Relaxed structures: Ima2 Ba2In2O5(100) on C2/m Ga2O3(100)

1 cell of Ba2In2O5(100) on 2 of Ga2O3(100), with [001] along [001]; the film is strained by −0.5% and −2.6% in the plane and +1.8% along its normal. The learned potential PET-MAD placed the film on the substrate, for up to three pairs of terminations. DFT then relaxed up to 6 Å on each side of the interface, with the rest of the substrate held and the rest of the film rigid, and the same atoms of each slab alone.

The interface (12 Ba, 32 Ga, 12 In and 78 O atoms), relaxed in r2SCAN+rVV10:
134
Lattice="0 5.807 0 -6.0793 0 0 0 0 64" pbc="T T F"
O -4.562 1.219 7.026
O -1.522 1.219 7.026
O -4.56 4.522 7.044
O -1.52 4.522 7.044
Ga -3.042 5.777 7.303
Ga -0.002 5.777 7.303
Ga -4.56 2.866 7.904
Ga -1.52 2.866 7.904
O -3.04 2.854 8.965
O 0 2.854 8.965
O -3.04 5.8 9.194
O 0 5.8 9.194
Ga -4.559 5.769 10.208
Ga -1.52 5.769 10.208
Ga -3.042 2.958 10.914
Ga -0.002 2.958 10.914
O -4.561 4.153 11.049
O -1.522 4.153 11.049
O -4.561 1.573 11.118
O -1.521 1.573 11.118
O -3.04 2.749 12.938
O 0 2.749 12.938
O -3.04 0.141 13.026
O 0 0.141 13.026
Ga -4.559 1.353 13.106
Ga -1.52 1.353 13.106
Ga -3.04 4.341 13.913
Ga 0 4.341 13.913
O -4.559 1.485 15.036
O -1.52 1.485 15.036
O -4.559 4.299 14.952
O -1.52 4.299 14.952
Ga -3.04 1.442 16.075
Ga 0 1.442 16.075
Ga -4.559 4.431 16.882
Ga -1.52 4.431 16.882
O -3.04 5.643 16.962
O 0 5.643 16.962
O -3.04 3.035 17.05
O 0 3.035 17.05
O -4.559 4.206 18.879
O -1.52 4.206 18.879
O -4.559 1.599 18.967
O -1.52 1.599 18.967
Ga -3.04 2.811 19.047
Ga 0 2.811 19.047
Ga -4.559 5.799 19.855
Ga -1.52 5.799 19.855
O -3.04 5.756 20.893
O 0 5.756 20.893
O -3.04 2.943 20.977
O 0 2.943 20.977
Ga -4.559 2.9 22.016
Ga -1.52 2.9 22.016
Ga -3.04 0.081 22.824
Ga 0 0.081 22.824
O -4.559 1.293 22.904
O -1.52 1.293 22.904
O -4.559 4.492 22.992
O -1.52 4.492 22.992
O -3.022 5.669 24.817
O -0.015 5.67 24.818
O -3.028 3.062 24.924
O -0.016 3.052 24.895
Ga -4.568 4.252 24.96
Ga -1.518 4.275 24.988
Ga -2.987 1.447 25.798
Ga -0.026 1.455 25.798
O -4.545 1.408 26.762
O -1.508 1.437 26.899
O -4.593 4.402 26.856
O -1.53 4.404 26.939
Ga -3.094 4.268 27.876
Ga -6.068 4.471 27.955
Ga -4.576 1.486 28.639
O -3.086 2.681 28.811
O -6.039 0.249 28.889
Ga -1.39 1.675 28.938
O -5.972 2.866 28.869
O -3.254 5.735 29.023
O -1.63 1.458 30.754
In -2.514 5.49 30.954
O -2.441 4.702 32.724
O -4.828 1.732 33.025
Ba -2.216 2.039 33.349
Ba -5.21 4.901 33.368
O -0.644 0.482 35.111
In -5.165 1.948 35.118
O -0.641 3.424 35.092
O -3.657 3.436 35.333
O -3.663 0.479 35.428
In -2.149 4.868 35.386
Ba -2.05 1.938 37.113
Ba -5.244 4.847 37.109
O -5.471 2.062 37.586
O -1.845 4.945 37.58
In -4.812 1.774 39.503
O -2.896 2.622 39.503
In -2.495 4.681 39.503
O -4.41 5.524 39.504
O -5.472 2.064 41.419
O -1.841 4.95 41.423
Ba -2.049 1.939 41.893
Ba -5.246 4.843 41.899
O -3.665 0.49 43.623
O -3.625 3.389 43.629
In -2.128 4.863 43.749
In -5.167 1.958 43.75
O -0.587 0.487 43.872
O -0.624 3.395 43.876
Ba -2.204 1.944 45.603
Ba -5.09 4.842 45.608
O -4.885 2.042 46.074
O -2.432 4.966 46.081
In -5.534 1.778 47.997
O -1.371 2.621 47.998
In -1.772 4.678 47.998
O -5.935 5.525 47.998
O -4.881 2.046 49.918
O -2.433 4.968 49.914
Ba -2.206 1.94 50.393
Ba -5.089 4.843 50.387
O -0.615 0.494 52.119
O -0.624 3.416 52.094
In -2.12 4.861 52.118
O -3.612 0.478 52.401
In -5.14 1.956 52.359
O -3.576 3.401 52.369
Ba -1.945 1.958 54.074
Ba -5.238 4.837 54.268
O -5.454 2.011 54.422
O -1.787 4.854 54.776
In -2.665 4.874 56.537
O -4.497 4.897 57.011

The strained slab of Ima2 Ba2In2O5(100) alone (12 Ba, 12 In and 30 O atoms), relaxed in r2SCAN+rVV10:
54
Lattice="0 5.807 0 -6.0793 0 0 0 0 40.32" pbc="T T F"
O -1.997 1.535 6.661
In -2.229 5.617 7.337
O -2.365 4.694 9.029
O -4.906 1.853 9.454
Ba -2.28 2.103 9.714
Ba -5.174 4.919 9.78
O -0.664 0.515 11.509
In -5.202 1.989 11.53
O -0.676 3.458 11.508
O -3.67 3.478 11.72
O -3.681 0.516 11.796
In -2.159 4.91 11.796
Ba -2.07 1.978 13.512
Ba -5.264 4.888 13.507
O -5.491 2.103 13.984
O -1.865 4.985 13.978
In -4.832 1.815 15.902
O -2.916 2.662 15.902
In -2.515 4.722 15.901
O -4.43 5.564 15.902
O -5.492 2.104 17.818
O -1.861 4.99 17.822
Ba -2.069 1.98 18.291
Ba -5.266 4.883 18.297
O -3.685 0.53 20.021
O -3.645 3.43 20.027
In -5.187 1.998 20.149
In -2.148 4.904 20.148
O -0.607 0.527 20.271
O -0.644 3.436 20.275
Ba -2.224 1.984 22.002
Ba -5.11 4.882 22.006
O -4.905 2.082 22.473
O -2.452 5.006 22.479
In -5.554 1.818 24.396
O -1.391 2.661 24.397
In -1.792 4.718 24.396
O -5.955 5.566 24.396
O -4.901 2.087 26.316
O -2.453 5.008 26.312
Ba -2.226 1.98 26.792
Ba -5.109 4.883 26.786
O -0.635 0.534 28.517
O -0.644 3.457 28.492
In -2.14 4.901 28.517
O -3.632 0.519 28.799
In -5.16 1.997 28.757
O -3.596 3.441 28.768
Ba -1.965 1.998 30.473
Ba -5.258 4.877 30.667
O -5.474 2.052 30.821
O -1.807 4.894 31.175
In -2.685 4.914 32.935
O -4.517 4.938 33.41
